Relaxed structures: Pnma SrCaSi(001) on P3221 SiO2(10-10)

2 cells of SrCaSi(001) on 3 of SiO2(10-10), with [010] along [1-210]; the film is strained by +0.1% and −0.8% in the plane and +0.4% along its normal. The learned potential PET-MAD placed the film on the substrate, for up to three pairs of terminations. DFT then relaxed up to 6 Å on each side of the interface, with the rest of the substrate held and the rest of the film rigid, and the same atoms of each slab alone.

The interface (20 Ca, 90 O, 65 Si and 20 Sr atoms), relaxed in r2SCAN+rVV10:
195
Lattice="4.874 0 0 0 16.1483 0 0 0 57.6" pbc="T T F"
O 0.984 3.945 7.256
O 0.984 9.328 7.256
O 0.984 14.711 7.256
O 2.753 0.761 7.494
O 2.753 6.143 7.494
O 2.753 11.526 7.494
Si 1.468 5.165 8.045
Si 1.468 10.547 8.045
Si 1.468 15.93 8.045
Si 3.839 1.584 8.263
Si 3.839 6.967 8.263
Si 3.839 12.349 8.263
O 0.406 1.032 8.351
O 0.406 6.415 8.351
O 0.406 11.797 8.351
O 3.558 2.802 9.207
O 3.558 8.185 9.207
O 3.558 13.568 9.207
O 1.97 4.863 9.609
O 1.97 10.246 9.609
O 1.97 15.629 9.609
Si 2.636 3.586 10.304
Si 2.636 8.969 10.304
Si 2.636 14.352 10.304
O 1.626 2.469 10.879
O 1.626 7.852 10.879
O 1.626 13.235 10.879
O 3.572 4.16 11.491
O 3.572 9.543 11.491
O 3.572 14.926 11.491
O 4.532 1.18 12.014
O 4.532 6.563 12.014
O 4.532 11.946 12.014
Si 1.129 1.802 12.259
Si 1.129 7.185 12.259
Si 1.129 12.568 12.259
Si 3.569 0 12.56
Si 3.569 5.383 12.56
Si 3.569 10.765 12.56
O 2.092 0.604 12.786
O 2.092 5.987 12.786
O 2.092 11.37 12.786
O 1.107 2.984 13.354
O 1.107 8.367 13.354
O 1.107 13.75 13.354
O 4.112 4.779 13.952
O 4.112 10.161 13.952
O 4.112 15.544 13.952
Si 0.173 3.588 14.52
Si 0.173 8.971 14.52
Si 0.173 14.354 14.52
O 4.112 2.398 15.088
O 4.112 7.781 15.088
O 4.112 13.164 15.088
O 1.107 4.193 15.686
O 1.107 9.575 15.686
O 1.107 14.958 15.686
O 2.092 1.19 16.255
O 2.092 6.573 16.255
O 2.092 11.956 16.255
Si 3.569 1.794 16.481
Si 3.569 7.177 16.481
Si 3.569 12.56 16.481
Si 1.132 0 16.781
Si 1.132 5.383 16.781
Si 1.132 10.765 16.781
O 4.529 0.604 17.006
O 4.529 5.987 17.006
O 4.529 11.37 17.006
O 3.544 2.984 17.575
O 3.544 8.367 17.575
O 3.544 13.75 17.575
O 1.675 4.779 18.173
O 1.675 10.161 18.173
O 1.675 15.544 18.173
Si 2.61 3.588 18.741
Si 2.61 8.971 18.741
Si 2.61 14.354 18.741
O 1.675 2.398 19.309
O 1.675 7.781 19.309
O 1.675 13.164 19.309
O 3.544 4.193 19.907
O 3.544 9.575 19.907
O 3.544 14.958 19.907
O 4.529 1.19 20.476
O 4.529 6.573 20.476
O 4.529 11.956 20.476
Si 1.132 1.794 20.702
Si 1.132 7.177 20.702
Si 1.132 12.56 20.702
Si 3.569 0 21.002
Si 3.569 5.383 21.002
Si 3.569 10.765 21.002
O 2.092 0.604 21.228
O 2.092 5.987 21.228
O 2.092 11.37 21.228
O 1.107 2.984 21.796
O 1.107 8.367 21.796
O 1.107 13.75 21.796
O 4.116 4.758 22.389
O 4.175 10.227 22.39
O 4.126 15.551 22.381
Si 0.155 3.552 22.96
Si 0.279 9.088 22.976
Si 0.346 14.534 22.99
O 4.146 2.404 23.672
O 4.198 8.045 23.741
O 1.367 15.403 23.895
O 1.341 9.7 24.016
O 4.467 13.512 23.957
O 1.143 4.1 24.095
O 2.473 6.257 24.377
O 2.504 12.005 24.518
Si 3.686 7.138 24.95
Si 1.381 5.308 25.088
Si 1.527 10.873 25.11
O 2.416 1.262 25.199
Si 3.84 1.994 25.222
Si 3.859 12.641 25.156
Si 1.388 0.036 25.302
O 0.066 6.212 25.44
O 0.074 11.475 25.509
O 0.001 0.819 25.711
O 3.913 3.284 26.204
O 3.137 7.881 26.272
O 1.852 4.839 26.545
O 2.189 10.288 26.459
O 3.531 13.456 26.487
O 1.621 15.206 26.561
Si 3.277 9.249 27.312
Si 2.936 3.93 27.471
Si 2.457 14.096 27.59
Sr 0.984 6.895 27.843
O 2.254 2.58 28.033
O 1.432 12.935 28.091
Sr 0.734 0.773 28.31
Ca 0.847 10.793 28.362
O 2.219 8.9 28.532
Si 3.415 5.386 29.311
Si 3.223 15.215 29.443
Ca 3.113 2.443 30.092
Ca 0.807 13.562 30.25
Sr 3.056 8.527 30.825
Ca 0.842 5.045 31.069
Si 0.642 10.567 31.488
Si 0.718 2.109 31.709
Sr 3.179 15.894 32.284
Sr 3.127 11.895 33.139
Sr 3.197 3.785 33.426
Si 0.73 6.017 34.022
Si 0.73 14.091 34.022
Ca 0.731 1.026 34.331
Ca 0.731 9.1 34.331
Ca 3.168 6.703 35.67
Ca 3.168 14.777 35.67
Si 3.169 1.717 35.978
Si 3.169 9.791 35.978
Sr 0.732 4.025 36.636
Sr 0.732 12.099 36.636
Sr 0.734 8.059 37.933
Sr 0.734 16.133 37.933
Si 3.171 5.752 38.593
Si 3.171 13.826 38.593
Ca 3.17 2.669 38.899
Ca 3.17 10.743 38.899
Ca 0.733 5.065 40.243
Ca 0.733 13.14 40.243
Si 0.733 1.976 40.549
Si 0.733 10.05 40.549
Sr 3.17 7.744 41.213
Sr 3.17 15.818 41.213
Sr 3.167 3.708 42.502
Sr 3.167 11.782 42.502
Si 0.73 6.017 43.165
Si 0.73 14.091 43.165
Ca 0.731 1.026 43.474
Ca 0.731 9.1 43.474
Ca 3.168 6.703 44.812
Ca 3.168 14.777 44.812
Si 3.169 1.717 45.121
Si 3.169 9.791 45.121
Sr 0.733 3.991 45.788
Sr 0.733 12.066 45.788
Sr 0.733 8.008 47.078
Sr 0.733 16.082 47.078
Si 3.168 5.794 47.843
Si 3.168 13.868 47.843
Ca 3.17 2.736 48.008
Ca 3.17 10.81 48.008
Si 0.729 1.899 49.476
Ca 0.73 4.86 49.464
Si 0.729 9.973 49.476
Ca 0.73 12.934 49.464
Sr 3.168 0.139 50.299
Sr 3.168 8.213 50.299

The strained slab of Pnma SrCaSi(001) alone (20 Ca, 20 Si and 20 Sr atoms), relaxed in r2SCAN+rVV10:
60
Lattice="4.874 0 0 0 16.1483 0 0 0 34.56" pbc="T T F"
Sr 0.688 15.786 6.546
Sr 0.693 7.719 6.555
Ca 3.125 2.992 7.401
Si 3.13 5.96 7.37
Ca 3.119 11.063 7.399
Si 3.125 14.034 7.369
Ca 0.693 5.123 8.846
Ca 0.69 13.196 8.844
Si 0.687 2.06 9.015
Si 0.688 10.135 9.014
Sr 3.13 7.921 9.777
Sr 3.124 15.998 9.773
Sr 3.132 3.85 11.064
Sr 3.13 11.928 11.068
Si 0.691 6.128 11.737
Si 0.691 14.203 11.737
Ca 0.692 1.137 12.046
Ca 0.692 9.211 12.046
Ca 3.129 6.814 13.385
Ca 3.129 14.888 13.385
Si 3.13 1.829 13.693
Si 3.13 9.903 13.693
Sr 0.693 4.136 14.351
Sr 0.693 12.21 14.351
Sr 0.695 0.096 15.648
Sr 0.695 8.17 15.648
Si 3.133 5.863 16.308
Si 3.133 13.937 16.308
Ca 3.131 2.78 16.614
Ca 3.131 10.854 16.614
Ca 0.694 5.177 17.958
Ca 0.694 13.251 17.958
Si 0.694 2.087 18.264
Si 0.694 10.162 18.264
Sr 3.131 7.855 18.928
Sr 3.131 15.929 18.928
Sr 3.128 3.82 20.217
Sr 3.128 11.894 20.217
Si 0.691 6.128 20.88
Si 0.691 14.203 20.88
Ca 0.692 1.137 21.189
Ca 0.692 9.211 21.189
Ca 3.129 6.814 22.527
Ca 3.129 14.888 22.527
Si 3.13 1.829 22.836
Si 3.13 9.903 22.836
Sr 0.695 4.103 23.503
Sr 0.695 12.177 23.503
Sr 0.695 0.045 24.793
Sr 0.695 8.119 24.793
Si 3.129 5.905 25.558
Si 3.129 13.979 25.558
Ca 3.131 2.848 25.723
Ca 3.131 10.922 25.723
Si 0.69 2.01 27.191
Ca 0.691 4.971 27.179
Si 0.69 10.084 27.191
Ca 0.691 13.046 27.179
Sr 3.129 0.25 28.014
Sr 3.129 8.325 28.014

The interface (20 Ca, 90 O, 65 Si and 20 Sr atoms), relaxed in r2SCAN+rVV10:
195
Lattice="4.874 0 0 0 16.1483 0 0 0 57.6" pbc="T T F"
O 4.473 4.505 7.011
O 4.473 9.888 7.011
O 4.473 15.271 7.011
Si 4.843 3.753 8.262
Si 4.843 9.136 8.262
Si 4.843 14.519 8.262
O 4.135 2.419 8.804
O 4.135 7.802 8.804
O 4.135 13.184 8.804
O 1.075 4.196 9.358
O 1.075 9.578 9.358
O 1.075 14.961 9.358
O 2.128 1.178 9.948
O 2.128 6.56 9.948
O 2.128 11.943 9.948
Si 3.595 1.794 10.194
Si 3.595 7.177 10.194
Si 3.595 12.559 10.194
Si 1.16 5.38 10.47
Si 1.16 10.763 10.47
Si 1.16 16.146 10.47
O 4.555 0.599 10.7
O 4.555 5.982 10.7
O 4.555 11.364 10.7
O 3.562 2.972 11.296
O 3.562 8.355 11.296
O 3.562 13.738 11.296
O 1.696 4.76 11.853
O 1.696 10.143 11.853
O 1.696 15.526 11.853
Si 2.619 3.579 12.456
Si 2.619 8.961 12.456
Si 2.619 14.344 12.456
O 1.676 2.396 13.021
O 1.676 7.778 13.021
O 1.676 13.161 13.021
O 3.544 4.193 13.621
O 3.544 9.575 13.621
O 3.544 14.958 13.621
O 4.529 1.19 14.19
O 4.529 6.573 14.19
O 4.529 11.956 14.19
Si 1.132 1.794 14.416
Si 1.132 7.177 14.416
Si 1.132 12.56 14.416
Si 3.569 0 14.716
Si 3.569 5.383 14.716
Si 3.569 10.765 14.716
O 2.092 0.604 14.941
O 2.092 5.987 14.941
O 2.092 11.37 14.941
O 1.107 2.984 15.51
O 1.107 8.367 15.51
O 1.107 13.75 15.51
O 4.112 4.779 16.108
O 4.112 10.161 16.108
O 4.112 15.544 16.108
Si 0.173 3.588 16.676
Si 0.173 8.971 16.676
Si 0.173 14.354 16.676
O 4.112 2.398 17.244
O 4.112 7.781 17.244
O 4.112 13.164 17.244
O 1.107 4.193 17.842
O 1.107 9.575 17.842
O 1.107 14.958 17.842
O 2.092 1.19 18.411
O 2.092 6.573 18.411
O 2.092 11.956 18.411
Si 3.569 1.794 18.637
Si 3.569 7.177 18.637
Si 3.569 12.56 18.637
Si 1.132 0 18.937
Si 1.132 5.383 18.937
Si 1.132 10.765 18.937
O 4.529 0.604 19.163
O 4.529 5.987 19.163
O 4.529 11.37 19.163
O 3.544 2.984 19.731
O 3.544 8.367 19.731
O 3.544 13.75 19.731
O 1.675 4.779 20.329
O 1.675 10.161 20.329
O 1.675 15.544 20.329
Si 2.61 3.588 20.897
Si 2.61 8.971 20.897
Si 2.61 14.354 20.897
O 1.675 2.398 21.465
O 1.675 7.781 21.465
O 1.675 13.164 21.465
O 3.544 4.193 22.063
O 3.544 9.575 22.063
O 3.544 14.958 22.063
O 4.529 1.19 22.632
O 4.529 6.573 22.632
O 4.529 11.956 22.632
Si 1.132 1.794 22.858
Si 1.132 7.177 22.858
Si 1.132 12.56 22.858
Si 3.557 5.403 23.125
Si 3.572 10.781 23.134
Si 3.591 16.116 23.193
O 2.066 5.953 23.319
O 2.119 0.619 23.401
O 2.094 11.363 23.355
O 1.1 8.404 23.898
O 1.031 2.945 24.009
O 1.068 13.639 24.088
O 4.087 4.814 24.525
O 4.242 10.305 24.508
O 4.087 15.392 24.567
O 3.706 7.831 25.038
Si 0.031 8.927 24.986
Si 0.015 3.552 25.106
Si 0.122 14.22 25.276
O 3.81 2.438 25.576
O 1.663 6.455 26.003
O 4.138 13.052 26.038
Si 3.027 7.243 26.358
O 0.708 9.091 26.408
O 0.763 4.09 26.459
O 1.031 14.956 26.464
O 1.659 1.432 26.71
O 2.886 10.695 26.835
Si 3.248 1.802 26.946
O 4.088 6.184 27.051
O 4.061 0.398 27.162
Si 0.801 5.658 27.156
Si 3.953 11.848 27.206
Si 0.828 0.166 27.395
O 2.767 8.312 27.54
Si 1.676 9.78 27.548
O 0.567 11.294 27.607
O 3.416 2.726 28.266
Ca 1.084 3.27 28.605
O 3.372 12.545 28.553
Sr 3.504 14.775 28.999
Sr 3.575 6.858 29.365
Ca 1.273 12.13 29.604
Si 1.113 0.331 29.698
Si 1.237 9.138 29.924
Ca 3.544 1.905 30.581
Ca 3.651 10 31.332
Si 3.618 4.679 31.825
Si 3.631 12.926 31.891
Sr 1.194 7.15 32.33
Sr 1.154 15.145 32.384
Sr 1.169 3.117 33.443
Sr 1.193 11.271 33.527
Si 3.618 0.868 34.291
Si 3.618 8.942 34.291
Ca 3.619 5.86 34.6
Ca 3.619 13.934 34.6
Ca 1.182 0.183 35.938
Ca 1.182 8.257 35.938
Si 1.183 5.168 36.247
Si 1.183 13.242 36.247
Sr 3.62 2.86 36.905
Sr 3.62 10.934 36.905
Sr 3.622 6.901 38.202
Sr 3.622 14.975 38.202
Si 1.185 1.133 38.861
Si 1.185 9.207 38.861
Ca 1.184 4.216 39.167
Ca 1.184 12.29 39.167
Ca 3.621 1.82 40.511
Ca 3.621 9.894 40.511
Si 3.621 4.909 40.817
Si 3.621 12.983 40.817
Sr 1.184 7.215 41.481
Sr 1.184 15.29 41.481
Sr 1.181 3.177 42.771
Sr 1.181 11.251 42.771
Si 3.618 0.868 43.433
Si 3.618 8.942 43.433
Ca 3.619 5.86 43.742
Ca 3.619 13.934 43.742
Ca 1.182 0.183 45.08
Ca 1.182 8.257 45.08
Si 1.183 5.168 45.389
Si 1.183 13.242 45.389
Sr 3.622 2.894 46.056
Sr 3.622 10.968 46.056
Sr 3.621 6.952 47.347
Sr 3.621 15.026 47.347
Si 1.182 1.091 48.111
Si 1.182 9.165 48.111
Ca 1.184 4.149 48.276
Ca 1.184 12.223 48.276
Ca 3.618 2.025 49.732
Si 3.617 4.987 49.744
Ca 3.618 10.099 49.732
Si 3.617 13.061 49.744
Sr 1.182 6.746 50.567
Sr 1.182 14.82 50.567
